Relaxed surfaces of BiYW2N6 (R3)

Miller indices refer to the conventional cell with roughly a = 5.6 Å, c = 14.0 Å. A slab's termination, or an adsorbate's site, needn't be the most stable one. Unless it was free, the lattice is the bulk crystal's, which may come from another functional.

A (10-14) slab (4 Bi, 24 N, 8 W and 4 Y atoms), relaxed in r2SCAN with the first 16 atoms held:
40
Lattice="5.5918 0 0 0 7.9701 0 0 0 26.6324" pbc="T T F"
Y 2.796 0.105 11.704
Bi 2.796 4.114 11.672
W 0 2.007 11.829
W 0 5.983 11.841
N 0.38 3.813 12.117
N 5.129 7.786 12.137
N 1.612 1.429 13.304
N 4.019 5.486 13.328
N 1.193 6.02 13.714
N 4.442 2.078 13.774
Bi 0 0.067 14.511
Y 0 4.028 14.543
W 2.796 1.936 14.68
W 2.796 5.93 14.668
N 2.334 3.739 14.976
N 3.176 7.736 14.956
Bi 4.737 7.513 7.632
N 3.723 5.624 7.665
N 4.152 2.394 7.971
N 0.861 6.215 8.136
Y 5.288 4.218 8.757
W 2.394 5.806 8.977
N 3.104 7.962 9.147
W 2.973 1.946 9.212
N 2.104 3.905 9.266
N 1.133 1.575 10.492
N 4.405 5.422 10.506
N 3.943 2.155 10.799
N 1.685 6.166 10.97
N 1.097 1.666 16.04
N 4.286 5.165 16.014
N 1.479 6.088 16.702
N 3.806 1.855 16.831
Bi 2.72 3.968 17.315
Y 2.552 0.011 17.543
W 0.031 2.021 17.519
W 5.39 5.577 17.479
N 0.166 3.831 18.161
N 4.284 6.634 18.379
N 0.773 0.9 18.666

A (10-14) slab (4 Bi, 24 N, 8 W and 4 Y atoms), relaxed in r2SCAN with the first 20 atoms held:
40
Lattice="5.5918 0 0 0 7.9701 0 0 0 25.4883" pbc="T T F"
N 1.223 1.44 10.512
N 4.408 5.353 10.489
N 3.988 1.973 10.898
N 1.646 6.001 10.958
Bi 2.796 3.99 11.695
Y 2.796 7.951 11.728
W 0 1.883 11.852
W 0 5.86 11.865
N 0.38 3.689 12.141
N 5.129 7.662 12.16
N 1.612 1.306 13.328
N 4.019 5.363 13.351
N 1.193 5.896 13.737
N 4.442 1.954 13.797
Bi 0 7.913 14.534
Y 0 3.904 14.567
W 2.796 1.813 14.704
W 2.796 5.807 14.691
N 2.334 3.615 14.999
N 3.176 7.613 14.98
N 1.658 1.805 7.608
N 1.688 5.815 7.692
Y 0.56 3.846 8.02
N 4.494 2.203 8.17
Bi 0.183 0.46 8.567
W 2.875 1.933 8.989
N 4.493 5.199 9.139
W 2.68 5.968 9.141
N 3.067 7.829 9.349
N 2.242 3.734 9.514
N 4.415 5.232 16.264
N 1.703 1.433 16.591
N 4.271 2.039 16.601
N 1.831 5.818 16.809
Y 3.034 7.682 17.215
W 0.089 1.248 17.42
Bi 2.994 3.833 17.388
W 0.095 5.795 17.572
N 5.181 7.594 18.229
N 0.037 4.564 18.785

A (0001) slab (3 Bi, 18 N, 6 W and 3 Y atoms), relaxed in r2SCAN with the first 10 atoms held:
30
Lattice="5.5918 0 0 -2.7959 4.8426 0 0 0 28.3587" pbc="T T F"
W 0 3.228 12.322
N -0.462 1.595 13.14
N 1.646 3.645 13.14
N -1.184 4.446 13.14
Y 2.796 1.614 13.659
W 0 0 14.674
N 3.988 0.487 15.499
N 1.223 1.145 15.499
N 3.176 3.211 15.499
Bi 0 3.228 16.036
W 0 0 7.782
N 1.649 0.36 8.428
N 4.455 1.248 8.428
N 2.283 3.234 8.428
Y 0 3.228 9.086
W 2.796 1.614 9.937
N 1.208 2.094 10.801
N -1.586 2.75 10.801
N 0.378 4.841 10.801
Bi 0 0 11.394
W 2.796 1.614 17.024
N -1.117 1.983 17.793
N 1.637 2.884 17.793
N -0.52 4.818 17.793
Y 0 0 18.633
W 0 3.228 19.401
N 0.811 1.717 20.115
N -1.715 3.282 20.115
N 0.904 4.687 20.115
Bi 2.796 1.614 21.05

A (02-21) slab (5 Bi, 30 N, 10 W and 5 Y atoms), relaxed in r2SCAN with the first 19 atoms held:
50
Lattice="5.5918 0 0 -2.7959 9.4833 0 0 0 27.0057" pbc="T T F"
N 1.646 5.78 11.294
W 0 4.903 11.566
N 4.019 3.35 11.773
N 3.176 8.031 12.124
Bi 0 8.563 12.198
N 1.193 3.238 12.422
W 2.796 2.342 12.761
N 4.408 0.762 12.891
N -0.462 5.431 13.315
Y 2.796 5.946 13.384
N 1.646 0.626 13.68
W 2.796 9.233 13.952
N 1.223 7.679 14.159
N 3.176 2.877 14.51
Bi 0 3.409 14.584
N -1.603 7.567 14.808
W 0 6.671 15.147
N 1.612 5.092 15.277
N 5.129 0.277 15.701
N -0.323 4.428 7.291
N 1.498 1.668 8.208
W 0.007 2.937 8.254
Y 0.027 6.282 8.544
N 4.195 1.835 8.788
N 2.277 6.476 8.786
W 2.65 0.683 9.235
N -1.038 8.375 9.216
Bi 2.783 4.501 9.739
N 0.422 3.703 9.87
N 1.648 8.991 9.966
W 2.935 7.714 10.088
N -1.148 5.926 10.526
N 2.25 1.148 10.963
Y -0.111 1.565 10.98
Y 2.748 0.887 15.76
N -1.119 4.994 16.129
W 2.826 4.121 16.303
N 1.127 2.525 16.541
N 0.436 7.294 16.924
Bi 2.842 7.995 17.038
N 3.826 2.374 17.357
W 0.018 1.664 17.768
N 1.577 0.128 17.857
N 2.362 4.67 18.094
Y 0.081 5.198 18.196
W 0.122 8.389 18.454
N 1.716 9.348 18.592
N 0.417 2.719 19.196
Bi 2.674 2.858 19.247
N -0.224 6.969 19.518

A (11-20) slab (4 Bi, 24 N, 8 W and 4 Y atoms), relaxed in r2SCAN with the first 16 atoms held:
40
Lattice="5.6793 0 0 0.1737 7.9682 0 0 0 26.9371" pbc="T T F"
N 5.214 3.626 11.587
W 5.47 1.818 12.049
Bi 2.846 3.929 12.049
W 5.57 5.81 12.049
Y 2.9 7.89 12.049
N 5.321 7.622 12.429
N 3.599 1.895 13.242
N 1.22 5.337 13.273
N 0.7 1.94 13.695
N 4.082 5.265 13.661
N 2.461 7.61 14.383
W 2.643 1.826 14.845
Y 5.653 3.906 14.845
W 2.717 5.802 14.845
Bi 5.773 7.913 14.845
N 2.394 3.638 15.225
N 4.606 2.026 8.183
N 4.619 5.428 8.385
N 2.658 7.644 8.75
W 3.139 1.708 9.083
Bi 0.458 7.717 9.138
N 2.445 3.692 9.198
W 3.1 5.685 9.199
Y 0.153 3.711 9.361
N 0.85 5.909 10.447
N 0.959 1.29 10.687
N 3.836 1.4 10.7
N 3.658 5.878 10.976
N 0.847 5.866 15.95
N 3.907 1.469 16.152
N 1.144 1.184 16.3
N 3.64 5.822 16.474
Bi 2.997 3.895 17.526
N 5.325 3.72 17.609
Y 2.96 7.805 17.61
W 0.183 5.788 17.67
W 0.158 1.552 17.799
N 5.217 7.659 18.058
N 1.726 5.811 18.535
N 1.52 1.475 18.885

A (2-1-13) slab (5 Bi, 30 N, 10 W and 5 Y atoms), relaxed in r2SCAN with the first 20 atoms held:
50
Lattice="5.6793 0 0 2.7528 9.2858 0 0 0 27.3249" pbc="T T F"
W 2.544 5.98 11.485
Bi 5.599 0.024 11.977
N 5.04 9.022 12.448
N 3.908 5.142 12.477
N 6.726 4.759 12.579
W 5.396 3.451 12.676
N 3.453 2.364 13.067
Y 5.479 6.794 13.197
N 0.672 1.974 13.302
N 2.221 7.252 13.276
W 2.544 0.93 13.884
Bi 2.673 4.259 14.376
N 5.04 3.971 14.848
N 3.908 0.091 14.877
N 3.799 8.994 14.978
W 2.47 7.686 15.076
N 6.206 6.599 15.467
Y 5.479 1.743 15.597
N 2.221 2.201 15.675
N 3.425 6.208 15.702
N 2.783 5.415 7.303
N 5.493 0.24 7.562
N 6.48 3.028 8.199
Y 2.969 7.42 8.238
W 2.456 3.954 8.29
N 3.835 2.753 8.534
N 5.213 7.638 8.495
W 5.447 1.362 8.869
Bi 5.285 4.604 9.311
N 4.036 0.413 10.053
N 1.166 0.702 10.086
N 2.382 4.63 10.089
W 5.412 8.287 10.125
N 3.503 7.31 10.645
Y 2.769 2.212 10.813
N 5.162 3.077 10.892
N 6.386 6.926 10.996
W 5.258 5.249 16.25
Bi 5.314 8.465 16.699
N 7.799 8.251 17.072
N 6.371 4.074 17.313
W 2.267 2.397 17.556
N 3.469 1.087 18.131
N 0.711 1.435 18.132
Y 2.534 6.247 18.125
N 4.788 6.153 18.054
N 3.149 3.906 18.32
W 5.099 0.081 18.517
Bi 5.119 4.259 19.137
N 8.037 8.067 19.709
